Relaxed structures: Im-3m Li(110) on P3121 IrGe4(10-10)

11 cells of Li(110) on 2 of IrGe4(10-10), with [3-3-1] along [0001]; the film is strained by +3.6% and −0.7% in the plane and −0.1% along its normal. The learned potential PET-MAD placed the film on the substrate, for up to three pairs of terminations. DFT then relaxed up to 6 Å on each side of the interface, with the rest of the substrate held and the rest of the film rigid, and the same atoms of each slab alone.

The interface (Ge72Ir18Li55), relaxed in r2SCAN+rVV10:
145
Lattice="0 7.7792 0 -12.4121 0 0 0 0 40.32" pbc="T T F"
Ge -9.358 6.89 7.201
Ge -3.152 6.89 7.201
Ge -7.456 0.777 7.862
Ge -1.25 0.777 7.862
Ir -11.379 0.029 8.262
Ir -5.173 0.029 8.262
Ge -10.202 2.138 8.324
Ge -3.996 2.138 8.324
Ge -8.488 4.843 8.584
Ge -2.282 4.843 8.584
Ge -12.123 3.836 9.147
Ge -5.917 3.836 9.147
Ge -6.606 6.295 9.553
Ge -0.4 6.295 9.553
Ir -8.137 2.568 9.668
Ir -1.931 2.568 9.668
Ge -9.956 6.505 9.852
Ge -3.75 6.505 9.852
Ge -12.147 1.324 10.239
Ge -5.941 1.324 10.239
Ge -8.465 0.422 10.941
Ge -2.259 0.422 10.941
Ge -10.243 2.972 11.108
Ge -4.037 2.972 11.108
Ir -11.414 5.179 11.43
Ir -5.208 5.179 11.43
Ge -7.369 3.873 11.73
Ge -1.163 3.873 11.73
Ge -12.304 7.388 12.242
Ge -6.098 7.388 12.242
Ge -9.157 5.532 12.545
Ge -2.951 5.532 12.545
Ge -10.502 1.296 13.038
Ge -4.296 1.296 13.038
Ir -8.326 0 13.401
Ir -2.12 0 13.401
Ge -7.136 2.206 13.695
Ge -0.93 2.206 13.695
Ge -11.615 4.799 13.926
Ge -5.409 4.799 13.926
Ge -9.075 3.89 14.698
Ge -2.869 3.89 14.698
Ir -11.275 2.593 15.104
Ir -5.069 2.593 15.104
Ge -9.777 6.483 15.104
Ge -6.923 6.483 15.104
Ge -3.571 6.483 15.104
Ge -0.717 6.483 15.104
Ge -9.075 1.296 15.509
Ge -2.869 1.296 15.509
Ge -11.615 0.387 16.281
Ge -5.409 0.387 16.281
Ge -7.136 2.98 16.512
Ge -0.93 2.98 16.512
Ir -8.326 5.186 16.807
Ir -2.12 5.186 16.807
Ge -10.502 3.89 17.17
Ge -4.296 3.89 17.17
Ge -9.169 7.405 17.68
Ge -2.962 7.405 17.68
Ge -12.264 5.556 17.91
Ge -6.059 5.551 17.92
Ge -7.391 1.297 18.393
Ge -1.183 1.297 18.392
Ir -11.417 7.759 18.785
Ir -5.21 7.757 18.776
Ge -10.141 2.189 19.011
Ge -3.93 2.19 19.007
Ge -8.556 4.818 19.303
Ge -2.344 4.825 19.301
Ge -12.276 4.063 20.048
Ge -6.09 4.09 20.071
Ir -8.149 2.603 20.523
Ir -1.947 2.612 20.508
Ge -10.048 6.451 20.53
Ge -3.835 6.456 20.523
Ge -12.085 1.472 20.733
Ge -5.86 1.489 20.696
Ge -0.376 6.689 20.73
Ge -6.559 6.713 20.775
Ge -8.484 0.342 21.578
Ge -2.284 0.363 21.586
Ge -10.245 3.033 21.763
Ge -4.044 2.988 21.808
Ir -5.257 5.149 22.194
Ir -11.479 5.15 22.192
Ge -7.32 3.773 22.736
Ge -1.142 3.778 22.672
Li -6.393 1.062 23.12
Li -4.082 7.305 23.137
Li -0.097 0.816 23.165
Li -1.28 6.33 23.189
Li -10.132 7.183 23.186
Li -7.427 6.346 23.333
Li -8.897 1.912 23.681
Li -2.612 1.915 23.748
Ge -9.518 4.741 23.897
Ge -3.317 4.873 23.874
Li -11.465 3.068 23.973
Li -5.198 3.188 24.083
Li -11.565 5.878 25.104
Li -1.182 4.058 25.221
Li -5.351 5.928 25.293
Li -7.435 3.691 25.464
Li -2.401 6.66 25.806
Li -10.722 0.702 25.931
Li -7.479 0.792 25.92
Li -4.51 1.036 26.011
Li -8.849 6.121 26.025
Li -0.99 1.422 26.057
Li -10.128 3.44 26.185
Li -3.565 3.763 26.222
Li -9.538 0.292 28.38
Li -6.152 0.999 28.38
Li -2.767 1.706 28.38
Li -11.794 2.414 28.38
Li -8.409 3.121 28.38
Li -5.024 3.828 28.38
Li -1.639 4.535 28.38
Li -10.666 5.242 28.38
Li -7.281 5.95 28.38
Li -3.896 6.657 28.38
Li -0.511 7.364 28.38
Li -7.841 0.631 30.797
Li -4.456 1.338 30.797
Li -1.071 2.045 30.797
Li -10.098 2.752 30.797
Li -6.713 3.46 30.797
Li -3.328 4.167 30.797
Li -12.355 4.874 30.797
Li -8.97 5.581 30.797
Li -5.585 6.288 30.797
Li -2.199 6.996 30.797
Li -11.226 7.703 30.797
Li -9.537 0.292 33.16
Li -6.152 0.999 33.16
Li -2.767 1.707 33.16
Li -11.794 2.414 33.16
Li -8.409 3.121 33.16
Li -5.024 3.828 33.16
Li -1.638 4.535 33.16
Li -10.665 5.243 33.16
Li -7.28 5.95 33.16
Li -3.895 6.657 33.16
Li -0.51 7.364 33.16

The strained slab of Im-3m Li(110) alone (Li55), relaxed in r2SCAN+rVV10:
55
Lattice="0 7.7792 0 -12.4121 0 0 0 0 23.04" pbc="T T F"
Li -9.541 0.287 6.748
Li -5.022 3.822 6.748
Li -1.634 4.53 6.736
Li -10.66 5.23 6.747
Li -7.281 5.951 6.749
Li -3.889 6.649 6.748
Li -6.144 0.991 6.751
Li -2.756 1.699 6.757
Li -11.799 2.404 6.773
Li -8.399 3.113 6.758
Li -0.507 7.35 6.751
Li -7.83 0.569 9.113
Li -4.45 1.279 9.122
Li -1.051 1.979 9.12
Li -10.082 2.692 9.121
Li -6.697 3.402 9.12
Li -3.301 4.099 9.112
Li -12.348 4.808 9.112
Li -8.955 5.514 9.114
Li -5.566 6.223 9.113
Li -2.188 6.941 9.117
Li -11.213 7.633 9.119
Li -9.528 0.252 11.524
Li -6.143 0.959 11.524
Li -2.757 1.666 11.524
Li -11.784 2.374 11.524
Li -8.399 3.081 11.524
Li -5.014 3.788 11.524
Li -1.629 4.495 11.524
Li -10.656 5.202 11.524
Li -7.271 5.91 11.524
Li -3.886 6.617 11.524
Li -0.501 7.324 11.524
Li -7.831 0.591 13.942
Li -4.446 1.298 13.942
Li -1.061 2.005 13.942
Li -10.088 2.712 13.942
Li -6.703 3.42 13.942
Li -3.318 4.127 13.942
Li -12.345 4.834 13.942
Li -8.96 5.541 13.942
Li -5.574 6.248 13.942
Li -2.189 6.956 13.942
Li -11.216 7.663 13.942
Li -9.527 0.252 16.304
Li -6.142 0.959 16.304
Li -2.757 1.666 16.304
Li -11.784 2.374 16.304
Li -8.399 3.081 16.304
Li -5.013 3.788 16.304
Li -1.628 4.495 16.304
Li -10.655 5.202 16.304
Li -7.27 5.91 16.304
Li -3.885 6.617 16.304
Li -0.5 7.324 16.304

The interface (Ge72Ir18Li55), relaxed in r2SCAN+rVV10:
145
Lattice="0 7.7792 0 -12.4121 0 0 0 0 40.32" pbc="T T F"
Ge -6.823 4.227 7.435
Ge -0.617 4.227 7.435
Ge -9.456 4.333 7.603
Ge -3.25 4.333 7.603
Ge -9.106 6.832 7.925
Ge -2.9 6.832 7.925
Ge -6.7 6.53 8.299
Ge -0.494 6.53 8.299
Ir -11.281 2.76 8.394
Ir -5.075 2.76 8.394
Ge -9.196 1.453 8.561
Ge -2.99 1.453 8.561
Ge -11.604 0.586 9.486
Ge -5.398 0.586 9.486
Ge -7.305 2.841 9.619
Ge -1.099 2.841 9.619
Ir -8.275 5.186 9.94
Ir -2.069 5.186 9.94
Ge -10.448 3.998 10.297
Ge -4.242 3.998 10.297
Ge -9.241 7.383 10.697
Ge -3.035 7.383 10.697
Ge -12.256 5.609 10.976
Ge -6.05 5.609 10.976
Ge -7.476 1.234 11.555
Ge -1.27 1.234 11.555
Ir -11.45 0.015 11.939
Ir -5.244 0.015 11.939
Ge -10.258 2.247 12.197
Ge -4.051 2.247 12.197
Ge -8.479 4.818 12.423
Ge -2.273 4.818 12.423
Ge -12.178 3.89 13.202
Ge -5.972 3.89 13.202
Ir -8.172 2.593 13.607
Ir -1.966 2.593 13.607
Ge -10.027 6.483 13.607
Ge -6.674 6.483 13.607
Ge -3.821 6.483 13.607
Ge -0.468 6.483 13.607
Ge -12.178 1.296 14.013
Ge -5.972 1.296 14.013
Ge -8.512 0.387 14.785
Ge -2.306 0.387 14.785
Ge -10.239 2.98 15.016
Ge -4.033 2.98 15.016
Ir -11.429 5.186 15.31
Ir -5.223 5.186 15.31
Ge -7.399 3.89 15.673
Ge -1.193 3.89 15.673
Ge -12.279 7.392 16.193
Ge -6.073 7.392 16.193
Ge -9.176 5.573 16.396
Ge -2.97 5.573 16.396
Ge -10.502 1.296 16.916
Ge -4.296 1.296 16.916
Ir -8.326 0 17.279
Ir -2.12 0 17.279
Ge -7.129 2.207 17.54
Ge -0.925 2.222 17.547
Ge -11.641 4.788 17.805
Ge -5.396 4.781 17.792
Ge -9.063 3.86 18.498
Ge -2.821 3.867 18.585
Ge -9.823 6.442 18.946
Ge -6.918 6.46 18.927
Ir -11.272 2.586 19.009
Ir -5.043 2.584 19
Ge -3.581 6.446 19.003
Ge -0.732 6.463 18.976
Ge -9.073 1.254 19.413
Ge -2.823 1.268 19.469
Ge -5.395 0.365 20.136
Ge -11.631 0.379 20.152
Ge -7.177 2.927 20.288
Ge -0.972 2.9 20.409
Ir -8.332 5.147 20.598
Ir -2.136 5.161 20.727
Ge -4.422 3.943 21.027
Ge -10.478 3.845 21.05
Ge -6.117 5.691 21.538
Ge -9.216 7.281 21.514
Ge -12.273 5.681 21.575
Ge -2.996 7.403 21.622
Ge -7.404 1.164 22.173
Ir -5.297 0.023 22.615
Ge -1.069 1.15 22.555
Ir -11.376 7.718 22.581
Li -2.534 3.261 22.675
Li -7.834 3.642 22.755
Li -0.072 3.534 23.009
Li -3.982 5.472 23.017
Ge -10.206 2.318 23.149
Li -10.127 5.314 23.097
Ge -5.044 2.605 23.305
Li -7.415 6.44 23.438
Li -1.259 6.383 23.5
Li -3.215 0.819 23.815
Li -9.283 0.221 24.027
Li -12.086 1.261 24.701
Li -7.103 1.775 24.66
Li -6.07 4.33 25.193
Li -5.014 6.973 25.255
Li -1.795 2.263 25.58
Li -11.085 6.831 25.582
Li -12.205 4.303 25.741
Li -3.223 4.467 25.664
Li -8.893 4.818 25.733
Li -4.656 1.837 25.806
Li -9.853 2.274 25.787
Li -2.008 7.086 26.027
Li -7.648 7.342 26.142
Li -6.027 0.641 28.157
Li -2.642 1.348 28.157
Li -11.669 2.055 28.157
Li -8.284 2.762 28.157
Li -4.899 3.469 28.157
Li -1.514 4.177 28.157
Li -10.541 4.884 28.157
Li -7.156 5.591 28.157
Li -3.771 6.298 28.157
Li -0.386 7.005 28.157
Li -9.413 7.713 28.157
Li -7.716 0.272 30.574
Li -4.331 0.979 30.574
Li -0.946 1.686 30.574
Li -9.973 2.394 30.574
Li -6.588 3.101 30.574
Li -3.203 3.808 30.574
Li -12.23 4.515 30.574
Li -8.845 5.222 30.574
Li -5.459 5.93 30.574
Li -2.074 6.637 30.574
Li -11.101 7.344 30.574
Li -6.027 0.641 32.937
Li -2.642 1.348 32.937
Li -11.669 2.055 32.937
Li -8.284 2.762 32.937
Li -4.899 3.469 32.937
Li -1.513 4.177 32.937
Li -10.54 4.884 32.937
Li -7.155 5.591 32.937
Li -3.77 6.298 32.937
Li -0.385 7.005 32.937
Li -9.412 7.713 32.937

The interface (Ge72Ir18Li55), relaxed in r2SCAN+rVV10:
145
Lattice="0 7.7792 0 -12.4121 0 0 0 0 40.32" pbc="T T F"
Ge -7.006 3.224 7.193
Ge -0.8 3.224 7.193
Ir -8.47 5.115 7.494
Ir -2.264 5.115 7.494
Ge -10.7 3.984 7.633
Ge -4.494 3.984 7.633
Ge -6.228 5.949 8.024
Ge -0.022 5.949 8.024
Ge -9.36 7.296 8.105
Ge -3.154 7.296 8.105
Ge -7.419 1.209 8.708
Ge -1.212 1.209 8.708
Ir -11.484 0.003 9.327
Ir -5.278 0.003 9.327
Ge -10.161 2.11 9.377
Ge -3.954 2.11 9.377
Ge -8.5 4.819 9.851
Ge -2.293 4.819 9.851
Ge -12.121 3.909 10.388
Ge -5.915 3.909 10.388
Ir -8.157 2.589 10.885
Ir -1.951 2.589 10.885
Ge -6.717 6.441 10.881
Ge -0.511 6.441 10.881
Ge -10.027 6.512 10.926
Ge -3.821 6.512 10.926
Ge -12.162 1.366 11.315
Ge -5.956 1.366 11.315
Ge -8.467 0.386 12.054
Ge -2.261 0.386 12.054
Ge -10.239 2.98 12.281
Ge -4.033 2.98 12.281
Ir -11.429 5.186 12.576
Ir -5.223 5.186 12.576
Ge -7.399 3.89 12.939
Ge -1.193 3.89 12.939
Ge -12.279 7.392 13.459
Ge -6.073 7.392 13.459
Ge -9.176 5.573 13.661
Ge -2.97 5.573 13.661
Ge -10.502 1.296 14.181
Ge -4.296 1.296 14.181
Ir -8.326 0 14.544
Ir -2.12 0 14.544
Ge -7.136 2.206 14.839
Ge -0.93 2.206 14.839
Ge -11.615 4.799 15.07
Ge -5.409 4.799 15.07
Ge -9.075 3.89 15.842
Ge -2.869 3.89 15.842
Ir -11.275 2.593 16.247
Ir -5.069 2.593 16.247
Ge -9.777 6.483 16.247
Ge -6.923 6.483 16.247
Ge -3.571 6.483 16.247
Ge -0.717 6.483 16.247
Ge -9.075 1.296 16.653
Ge -2.869 1.296 16.653
Ge -11.617 0.368 17.443
Ge -5.395 0.375 17.426
Ge -7.152 2.945 17.636
Ge -0.915 2.972 17.636
Ir -2.123 5.179 17.919
Ir -8.353 5.16 17.961
Ge -10.529 3.856 18.349
Ge -4.346 3.841 18.367
Ge -6.064 5.615 18.896
Ge -9.172 7.353 18.899
Ge -2.948 7.355 18.878
Ge -12.269 5.493 19.175
Ge -1.164 1.235 19.502
Ge -7.352 1.252 19.526
Ir -11.411 7.764 19.919
Ir -5.197 7.756 19.905
Ge -10.124 2.219 20.227
Ge -4.125 2.251 20.348
Ge -2.433 4.66 20.304
Ge -8.329 4.738 20.448
Ir -1.903 2.574 21.429
Ir -8.078 2.519 21.532
Ge -12.367 4.169 21.489
Ge -3.618 6.582 21.534
Ge -6.27 6.058 21.573
Ge -5.849 3.498 21.751
Ge -9.855 6.715 21.784
Ge -12.053 1.569 21.865
Ge -0.099 6.757 21.979
Ge -6.2 0.867 22.131
Ge -2.058 0.57 22.945
Li -10.246 2.941 22.978
Li -8.242 4.774 23.042
Li -2.053 5.181 23.08
Ge -8.781 0.849 23.229
Li -3.819 2.539 23.162
Li -5.003 5.029 23.605
Li -11.327 5.303 23.648
Li -0.668 2.813 23.803
Li -4.359 7.692 23.819
Li -11.287 0.357 23.947
Li -6.696 2.476 23.975
Li -6.98 6.979 23.987
Li -8.825 2.177 25.596
Li -2.467 1.067 25.686
Li -9.299 7.166 25.668
Li -0.545 6.712 25.839
Li -4.694 3.135 26.045
Li -1.626 4.018 26.128
Li -10.577 4.521 26.137
Li -7.153 4.891 26.077
Li -3.874 6.039 26.136
Li -6.116 0.456 26.236
Li -11.759 1.843 26.269
Li -4.375 0.636 28.485
Li -0.99 1.343 28.485
Li -10.017 2.05 28.485
Li -6.631 2.757 28.485
Li -3.246 3.465 28.485
Li -12.273 4.172 28.485
Li -8.888 4.879 28.485
Li -5.503 5.586 28.485
Li -2.118 6.293 28.485
Li -11.145 7.001 28.485
Li -7.76 7.708 28.485
Li -6.063 0.267 30.902
Li -2.678 0.974 30.902
Li -11.705 1.682 30.902
Li -8.32 2.389 30.902
Li -4.935 3.096 30.902
Li -1.55 3.803 30.902
Li -10.577 4.511 30.902
Li -7.192 5.218 30.902
Li -3.807 5.925 30.902
Li -0.421 6.632 30.902
Li -9.448 7.339 30.902
Li -4.374 0.636 33.265
Li -0.989 1.343 33.265
Li -10.016 2.05 33.265
Li -6.631 2.757 33.265
Li -3.246 3.465 33.265
Li -12.273 4.172 33.265
Li -8.887 4.879 33.265
Li -5.502 5.586 33.265
Li -2.117 6.293 33.265
Li -11.144 7.001 33.265
Li -7.759 7.708 33.265
